Relaxed surfaces of SbPd3 (Pm-3m)

Miller indices refer to the conventional cell with roughly a = 4.0 Å. A slab's termination, or an adsorbate's site, needn't be the most stable one. Unless it was free, the lattice is the bulk crystal's, which may come from another functional.

A (111) slab (21 Pd and 7 Sb atoms), relaxed in r2SCAN with the first 12 atoms held:
28
Lattice="5.6897 0 0 2.8448 4.9274 0 0 0 28.2168" pbc="T T F"
Sb 2.845 1.642 11.786
Pd 5.69 1.642 11.786
Pd 4.267 4.106 11.786
Pd 7.112 4.106 11.786
Sb 0 0 14.108
Pd 2.845 0 14.108
Pd 1.422 2.464 14.108
Pd 4.267 2.464 14.108
Pd 1.422 0.821 16.431
Pd 4.267 0.821 16.431
Pd 2.845 3.285 16.431
Sb 5.69 3.285 16.431
Sb 0 0 7.133
Pd 2.845 0.004 7.16
Pd 1.426 2.462 7.16
Pd 4.264 2.462 7.16
Sb 5.69 3.285 9.336
Pd 1.418 0.818 9.478
Pd 4.272 0.818 9.478
Pd 2.845 3.29 9.478
Pd 5.69 1.637 18.738
Pd 4.262 4.109 18.738
Pd 7.117 4.109 18.738
Sb 2.845 1.642 18.881
Sb 0 0 21.084
Pd 4.271 2.466 21.056
Pd 7.109 2.466 21.056
Pd 5.69 4.923 21.056

A (311) slab (27 Pd and 9 Sb atoms), relaxed in r2SCAN with the first 12 atoms held:
36
Lattice="5.6897 0 0 2.8448 9.4352 0 0 0 23.9843" pbc="T T F"
Pd 2.845 1.715 10.779
Sb 5.69 1.715 10.779
Pd 4.267 6.433 10.779
Pd 7.112 6.433 10.779
Pd 1.422 3.86 11.992
Pd 4.267 3.86 11.992
Pd 2.845 8.577 11.992
Sb 5.69 8.577 11.992
Pd 1.422 1.287 13.205
Pd 4.267 1.287 13.205
Sb 2.845 6.004 13.205
Pd 5.69 6.004 13.205
Sb 5.69 0.173 7.214
Pd 5.69 9.36 7.312
Pd 4.245 4.845 7.4
Pd 7.134 4.845 7.4
Pd 2.845 7.15 8.213
Pd 1.433 2.161 8.317
Pd 4.257 2.161 8.317
Sb 5.69 6.864 8.301
Sb 2.845 4.295 9.551
Pd 4.264 9.058 9.637
Pd 7.115 9.058 9.637
Pd 5.69 4.189 9.666
Pd 2.845 3.53 14.318
Pd 4.264 8.096 14.348
Pd 7.115 8.096 14.348
Sb 5.69 3.425 14.434
Sb 2.845 0.855 15.683
Pd 4.278 5.559 15.668
Pd 7.102 5.559 15.668
Pd 5.69 0.569 15.772
Pd 1.4 2.875 16.584
Pd 4.289 2.875 16.584
Pd 5.69 7.795 16.673
Sb 2.845 7.546 16.77

A (110) slab (30 Pd and 10 Sb atoms), relaxed in r2SCAN with the first 20 atoms held:
40
Lattice="5.6897 0 0 0 8.0464 0 0 0 28.5041" pbc="T T F"
Pd 1.422 2.012 11.407
Pd 4.267 2.012 11.407
Pd 1.422 6.035 11.407
Pd 4.267 6.035 11.407
Sb 0 0 12.83
Pd 2.845 0 12.83
Sb 0 4.023 12.83
Pd 2.845 4.023 12.83
Pd 1.422 2.012 14.252
Pd 4.267 2.012 14.252
Pd 1.422 6.035 14.252
Pd 4.267 6.035 14.252
Pd 0 0 15.674
Sb 2.845 0 15.674
Pd 0 4.023 15.674
Sb 2.845 4.023 15.674
Pd 1.422 2.012 17.097
Pd 4.267 2.012 17.097
Pd 1.422 6.035 17.097
Pd 4.267 6.035 17.097
Sb 0 0 7.325
Pd 2.845 0 7.259
Pd 1.411 1.996 8.613
Pd 4.279 1.996 8.613
Pd 1.411 6.05 8.613
Pd 4.279 6.05 8.613
Sb 2.845 4.023 9.67
Sb 2.845 0 9.902
Pd 0 4.023 9.978
Pd 0 0 10.066
Pd 2.845 4.023 18.438
Pd 2.845 0 18.526
Sb 0 4.023 18.603
Sb 0 0 18.834
Pd 1.434 2.027 19.891
Pd 4.256 2.027 19.891
Pd 1.434 6.019 19.891
Pd 4.256 6.019 19.891
Pd 0 4.023 21.245
Sb 2.845 4.023 21.179

A (221) slab (24 Pd and 8 Sb atoms), relaxed in r2SCAN with the first 12 atoms held:
32
Lattice="5.6897 0 0 2.8448 8.5345 0 0 0 24.338" pbc="T T F"
Sb 2.845 6.638 10.493
Pd 5.69 6.638 10.493
Pd 1.422 4.267 11.163
Pd 4.267 4.267 11.163
Pd 2.845 1.897 11.834
Sb 5.69 1.897 11.834
Pd 4.267 8.06 12.504
Pd 7.112 8.06 12.504
Pd 2.845 5.69 13.175
Sb 5.69 5.69 13.175
Pd 1.422 3.319 13.845
Pd 4.267 3.319 13.845
Pd 1.424 1.313 7.31
Pd 4.265 1.313 7.31
Sb 5.69 7.611 7.834
Pd 2.845 7.518 7.944
Pd 4.291 5.221 8.524
Pd 7.088 5.221 8.524
Sb 2.845 2.979 8.849
Pd 5.69 2.844 9.182
Pd 1.425 0.477 9.9
Pd 4.265 0.477 9.9
Pd 5.69 0.966 14.476
Sb 2.845 0.944 14.553
Pd 4.242 7.109 15.255
Pd 7.137 7.109 15.255
Sb 2.845 4.75 15.827
Pd 5.69 4.792 15.8
Pd 1.421 2.467 16.491
Pd 4.269 2.467 16.491
Pd 2.845 0.139 17.07
Sb 5.69 0.22 17.066

A (221) slab (48 Pd and 16 Sb atoms), relaxed in r2SCAN with the first 20 atoms held:
64
Lattice="5.6897 0 0 0 17.069 0 0 0 25.0085" pbc="T T F"
Pd 1.422 4.267 11.163
Pd 4.267 4.267 11.163
Pd 1.422 12.802 11.163
Pd 4.267 12.802 11.163
Sb 0 1.897 11.834
Pd 2.845 1.897 11.834
Pd 0 10.431 11.834
Sb 2.845 10.431 11.834
Pd 1.422 8.06 12.504
Pd 4.267 8.06 12.504
Pd 1.422 16.595 12.504
Pd 4.267 16.595 12.504
Sb 0 5.69 13.175
Pd 2.845 5.69 13.175
Pd 0 14.224 13.175
Sb 2.845 14.224 13.175
Pd 1.422 3.319 13.845
Pd 4.267 3.319 13.845
Pd 1.422 11.853 13.845
Pd 4.267 11.853 13.845
Pd 1.422 1.237 7.266
Pd 4.268 1.237 7.266
Sb 2.845 16.076 7.814
Pd 0 15.995 7.89
Sb 0 7.402 7.95
Pd 2.845 7.475 7.96
Pd 1.419 5.141 8.529
Pd 4.27 5.141 8.529
Pd 1.444 13.7 8.514
Pd 4.246 13.7 8.514
Sb 2.845 2.838 8.841
Pd 0 2.803 9.161
Pd 2.845 11.341 9.218
Sb 0 11.456 9.171
Pd 1.394 9.03 9.773
Pd 4.296 9.03 9.773
Pd 1.426 0.466 9.885
Pd 4.264 0.466 9.885
Sb 0 15.171 10.42
Pd 0 6.638 10.535
Sb 2.845 6.632 10.465
Pd 2.845 15.16 10.48
Pd 0 0.948 14.474
Sb 2.845 0.954 14.543
Pd 2.845 9.495 14.529
Sb 0 9.484 14.589
Pd 1.426 7.12 15.124
Pd 4.264 7.12 15.124
Pd 1.394 15.625 15.236
Pd 4.296 15.625 15.236
Pd 0 4.783 15.847
Sb 0 13.199 15.838
Pd 2.845 13.314 15.791
Sb 2.845 4.748 16.168
Pd 1.419 2.446 16.479
Pd 4.27 2.446 16.479
Pd 1.444 10.955 16.495
Pd 4.246 10.955 16.495
Pd 2.845 0.112 17.049
Sb 0 0.184 17.058
Pd 0 8.66 17.118
Sb 2.845 8.579 17.194
Pd 1.422 6.349 17.743
Pd 4.268 6.349 17.743

A (211) slab (21 Pd and 7 Sb atoms), relaxed in r2SCAN with the first 12 atoms held:
28
Lattice="5.6897 0 0 0 6.9684 0 0 0 24.956" pbc="T T F"
Pd 1.422 2.323 10.425
Pd 4.267 2.323 10.425
Sb 0 4.646 11.246
Pd 2.845 4.646 11.246
Pd 1.422 0 12.067
Pd 4.267 0 12.067
Pd 0 2.323 12.889
Sb 2.845 2.323 12.889
Pd 1.422 4.646 13.71
Pd 4.267 4.646 13.71
Sb 0 0 14.531
Pd 2.845 0 14.531
Pd 1.412 0.182 7.323
Pd 4.278 0.182 7.323
Sb 0 2.368 7.998
Pd 2.845 2.466 7.997
Pd 1.403 4.682 8.77
Pd 4.287 4.682 8.77
Sb 2.845 6.934 9.508
Pd 0 6.943 9.707
Pd 1.421 2.315 15.292
Pd 4.269 2.315 15.292
Pd 0 4.504 16.317
Sb 2.845 4.648 16.308
Pd 1.408 6.904 16.902
Pd 4.282 6.904 16.902
Pd 2.845 2.292 17.62
Sb 0 2.13 17.709

A (211) slab (42 Pd and 14 Sb atoms), relaxed in r2SCAN with the first 20 atoms held:
56
Lattice="5.6897 0 0 0 13.9368 0 0 0 25.7772" pbc="T T F"
Sb 0 4.646 11.246
Pd 2.845 4.646 11.246
Sb 0 11.614 11.246
Pd 2.845 11.614 11.246
Pd 1.422 0 12.067
Pd 4.267 0 12.067
Pd 1.422 6.968 12.067
Pd 4.267 6.968 12.067
Pd 0 2.323 12.889
Sb 2.845 2.323 12.889
Pd 0 9.291 12.889
Sb 2.845 9.291 12.889
Pd 1.422 4.646 13.71
Pd 4.267 4.646 13.71
Pd 1.422 11.614 13.71
Pd 4.267 11.614 13.71
Sb 0 0 14.531
Pd 2.845 0 14.531
Sb 0 6.968 14.531
Pd 2.845 6.968 14.531
Pd 1.416 0.242 7.369
Pd 4.274 0.242 7.369
Sb 0 2.439 7.98
Pd 2.845 2.551 7.997
Sb 0 9.442 8.048
Pd 2.845 9.252 8.138
Pd 1.431 11.633 8.733
Pd 4.259 11.633 8.733
Pd 1.388 4.741 8.871
Pd 4.301 4.741 8.871
Sb 2.845 6.935 9.496
Pd 0 7.137 9.482
Sb 2.845 13.934 9.54
Pd 0 13.844 9.719
Pd 1.418 2.3 10.402
Pd 4.272 2.3 10.402
Pd 1.417 9.337 10.474
Pd 4.273 9.337 10.474
Pd 1.417 9.245 15.303
Pd 4.273 9.245 15.303
Pd 1.418 2.346 15.375
Pd 4.272 2.346 15.375
Pd 0 4.738 16.058
Sb 2.845 4.649 16.237
Pd 0 11.445 16.295
Sb 2.845 11.647 16.281
Pd 1.388 13.841 16.906
Pd 4.301 13.841 16.906
Pd 1.431 6.949 17.044
Pd 4.259 6.949 17.044
Pd 2.845 9.33 17.639
Sb 0 9.14 17.729
Pd 2.845 2.094 17.78
Sb 0 2.206 17.797
Pd 1.416 4.404 18.408
Pd 4.274 4.404 18.408
